Relaxed surfaces of MgAs2Se4 (C2/m)

Miller indices refer to the conventional cell with roughly a = 13.0 Å, b = 3.8 Å, c = 8.1 Å, beta = 106.3°. A slab's termination, or an adsorbate's site, needn't be the most stable one. Unless it was free, the lattice is the bulk crystal's, which may come from another functional.

A (101) slab (8 As, 4 Mg and 16 Se atoms), relaxed in r2SCAN:
28
Lattice="3.7697 0 0 0 16.3834 0 0 0 28.6733" pbc="T T F"
Se 0 16.252 7.169
As 1.885 14.604 7.449
Se 1.885 14.316 9.758
Mg 0 16.224 9.979
Se 1.885 1.78 10.12
Se 1.885 6.091 10.14
As 0 4.406 10.25
As 1.885 1.555 12.506
Se 0 4.074 12.61
Se 0 16.246 12.713
Mg 1.885 6.005 12.874
Se 0 7.914 13.134
Se 0 12.26 13.06
As 1.885 10.577 13.183
As 0 7.581 15.49
Se 1.885 10.244 15.54
Se 1.885 5.898 15.613
Mg 0 12.152 15.8
Se 1.885 1.912 15.96
Se 1.885 14.083 16.063
As 0 0.219 16.167
As 1.885 13.752 18.423
Se 0 12.067 18.533
Se 0 16.377 18.553
Mg 1.885 1.934 18.694
Se 0 3.841 18.915
As 0 3.554 21.225
Se 1.885 1.906 21.505
